Relaxed structures: Pm-3m AuZn(110) on Pnma YFeO3(100)

3 cells of AuZn(110) on 1 of YFeO3(100), with [1-11] along [001]; the film is strained by −1.6% and −3.4% in the plane and +3.0% along its normal. The learned potential PET-MAD placed the film on the substrate, for up to three pairs of terminations. DFT then relaxed up to 6 Å on each side of the interface, with the rest of the substrate held and the rest of the film rigid, and the same atoms of each slab alone.

The interface (18 Au, 16 Fe, 48 O, 16 Y and 18 Zn atoms), relaxed in r2SCAN+rVV10:
116
Lattice="5.2531 0 0 0 7.5678 0 0 0 50.4" pbc="T T F"
O 4.383 0.147 7.656
O 4.384 3.639 7.655
O 2.104 1.893 8.269
Y 5.132 5.677 8.278
Fe 2.768 0.129 8.626
Fe 2.768 3.657 8.626
O 2.956 5.675 8.601
Y 5.227 1.895 8.754
O 1.089 4.178 9.598
O 1.091 7.174 9.597
O 3.648 0.385 10.303
O 3.651 3.394 10.3
Y 2.499 5.676 10.894
O 0.587 1.892 11.052
Fe 0.037 0.031 11.279
Fe 0.037 3.754 11.28
O 4.733 5.676 11.399
Y 2.74 1.891 11.693
O 1.603 4.21 12.404
O 1.602 7.141 12.404
O 4.244 0.429 12.969
O 4.244 3.355 12.969
Y 0.099 5.676 13.67
O 2.045 1.892 13.845
Fe 2.627 0 14.062
Fe 2.627 3.784 14.062
O 3.208 5.676 14.279
Y 5.154 1.892 14.454
O 1.009 4.213 15.155
O 1.009 7.139 15.155
O 3.636 0.429 15.763
O 3.636 3.355 15.763
Y 2.527 5.676 16.464
O 0.582 1.892 16.639
Fe 0 0 16.856
Fe 0 3.784 16.856
O 4.672 5.676 17.073
Y 2.726 1.892 17.248
O 1.617 4.213 17.949
O 1.617 7.139 17.949
O 4.244 0.429 18.557
O 4.244 3.355 18.557
Y 0.099 5.676 19.258
O 2.045 1.892 19.433
Fe 2.627 0 19.65
Fe 2.627 3.784 19.65
O 3.208 5.676 19.867
Y 5.154 1.892 20.042
O 1.009 4.213 20.743
O 1.009 7.139 20.743
O 3.636 0.429 21.351
O 3.636 3.355 21.351
Y 2.527 5.676 22.052
O 0.582 1.892 22.227
Fe 0 0 22.444
Fe 0 3.784 22.444
O 4.672 5.676 22.661
Y 2.726 1.892 22.836
O 1.617 4.213 23.537
O 1.617 7.139 23.537
O 4.245 0.429 24.155
O 4.238 3.338 24.151
Y 0.104 5.687 24.824
O 2.043 1.888 25.044
Fe 2.634 3.777 25.227
Fe 2.642 0.009 25.252
O 3.21 5.672 25.447
Y 5.135 1.877 25.678
O 0.986 4.177 26.263
O 1.014 7.157 26.301
O 3.656 0.445 26.979
O 3.618 3.356 26.985
Y 2.576 5.672 27.625
O 0.438 1.883 27.921
Fe 0.015 3.898 27.948
Fe 0.06 7.464 28.035
O 4.702 5.685 28.178
Y 2.566 1.914 28.433
O 1.69 4.059 28.916
O 1.819 7.307 28.94
Zn 1.052 4.22 30.744
Zn 2.348 6.984 30.789
Zn 4.625 1.58 31.162
Au 3.801 4.014 31.154
Au 4.877 6.61 31.19
Au 1.981 1.874 31.581
Au 1.857 5.477 32.89
Zn 0.897 0.275 33.407
Au 0.189 2.873 33.644
Zn 4.465 5.438 33.569
Au 3.536 0.5 33.677
Zn 2.835 3.168 33.71
Zn 1.157 4.33 35.668
Zn 2.691 6.66 35.733
Au 1.855 1.687 35.845
Au 0.097 6.773 35.78
Zn 4.49 1.697 35.888
Au 3.772 4.232 35.931
Zn 1.04 0.44 38.114
Au 3.667 0.44 38.114
Au 0.164 2.962 38.114
Zn 2.791 2.962 38.114
Au 1.915 5.485 38.114
Zn 4.542 5.485 38.114
Au 1.915 1.7 40.364
Zn 4.543 1.702 40.4
Zn 1.04 4.224 40.4
Au 3.666 4.223 40.364
Au 0.164 6.746 40.364
Zn 2.792 6.747 40.4
Au 3.667 0.435 42.658
Au 0.165 2.957 42.658
Au 1.916 5.48 42.658
Zn 1.04 0.436 42.775
Zn 2.791 2.959 42.775
Zn 4.542 5.482 42.775

The slab of Pnma YFeO3(100) alone (16 Fe, 48 O and 16 Y atoms), relaxed in r2SCAN+rVV10:
80
Lattice="5.2531 0 0 0 7.5678 0 0 0 34.56" pbc="T T F"
O 4.383 0.147 6.683
O 4.384 3.639 6.682
O 2.104 1.893 7.296
Y 5.132 5.677 7.305
O 2.956 5.675 7.627
Fe 2.768 0.129 7.653
Fe 2.768 3.657 7.652
Y 5.227 1.895 7.781
O 1.089 4.178 8.624
O 1.091 7.174 8.624
O 3.648 0.385 9.329
O 3.651 3.394 9.327
Y 2.499 5.676 9.921
O 0.587 1.892 10.079
Fe 0.037 0.031 10.306
Fe 0.037 3.754 10.306
O 4.733 5.676 10.425
Y 2.74 1.891 10.72
O 1.603 4.21 11.43
O 1.602 7.141 11.43
O 4.244 0.429 11.996
O 4.244 3.355 11.996
Y 0.099 5.676 12.696
O 2.045 1.892 12.871
Fe 2.627 0 13.088
Fe 2.627 3.784 13.088
O 3.208 5.676 13.306
Y 5.154 1.892 13.481
O 1.009 4.213 14.181
O 1.009 7.139 14.181
O 3.636 0.429 14.79
O 3.636 3.355 14.79
Y 2.527 5.676 15.49
O 0.582 1.892 15.665
Fe 0 0 15.883
Fe 0 3.784 15.883
O 4.672 5.676 16.1
Y 2.726 1.892 16.275
O 1.617 4.213 16.975
O 1.617 7.139 16.975
O 4.244 0.429 17.584
O 4.244 3.355 17.584
Y 0.099 5.676 18.284
O 2.045 1.892 18.46
Fe 2.627 0 18.677
Fe 2.627 3.784 18.677
O 3.208 5.676 18.894
Y 5.154 1.892 19.069
O 1.009 4.213 19.769
O 1.009 7.139 19.769
O 3.636 0.429 20.378
O 3.636 3.355 20.378
Y 2.527 5.676 21.079
O 0.582 1.892 21.254
Fe 0 0 21.471
Fe 0 3.784 21.471
O 4.672 5.676 21.688
Y 2.726 1.892 21.863
O 1.617 4.213 22.564
O 1.617 7.139 22.564
O 4.233 0.438 23.153
O 4.233 3.347 23.153
Y 0.107 5.676 23.838
O 2.06 1.893 24.124
Fe 2.659 3.807 24.274
Fe 2.659 7.546 24.274
O 3.227 5.676 24.516
Y 5.117 1.893 24.671
O 1.005 4.195 25.283
O 1.004 7.158 25.282
O 3.689 0.411 25.953
O 3.69 3.375 25.953
Y 2.62 5.677 26.792
O 0.334 1.893 26.952
Fe 0.137 3.914 26.973
Fe 0.137 7.439 26.972
Y 2.509 1.893 27.264
O 4.738 5.677 27.335
O 1.788 3.931 27.898
O 1.788 7.422 27.897

The strained slab of Pm-3m AuZn(110) alone (18 Au and 18 Zn atoms), relaxed in r2SCAN+rVV10:
36
Lattice="5.2531 0 0 0 7.5678 0 0 0 25.6" pbc="T T F"
Zn 4.541 1.7 6.987
Zn 1.032 4.221 6.989
Zn 2.79 6.745 6.988
Au 1.915 1.7 7.075
Au 3.658 4.22 7.076
Au 0.164 6.747 7.073
Zn 1.035 0.441 9.3
Zn 2.784 2.961 9.305
Zn 4.537 5.485 9.297
Au 3.662 0.439 9.452
Au 0.157 2.963 9.452
Au 1.91 5.485 9.451
Au 1.909 1.7 11.645
Au 3.662 4.225 11.643
Au 0.158 6.745 11.641
Zn 4.536 1.701 11.685
Zn 1.036 4.223 11.683
Zn 2.785 6.746 11.684
Zn 1.036 0.438 13.939
Au 3.663 0.438 13.939
Au 0.161 2.96 13.939
Zn 2.788 2.96 13.939
Au 1.912 5.483 13.939
Zn 4.538 5.483 13.939
Au 1.912 1.698 16.189
Zn 4.539 1.7 16.224
Zn 1.037 4.222 16.224
Au 3.663 4.221 16.189
Au 0.161 6.744 16.189
Zn 2.788 6.745 16.224
Au 3.663 0.433 18.483
Au 0.161 2.955 18.483
Au 1.912 5.478 18.483
Zn 1.036 0.434 18.599
Zn 2.788 2.957 18.599
Zn 4.539 5.48 18.599
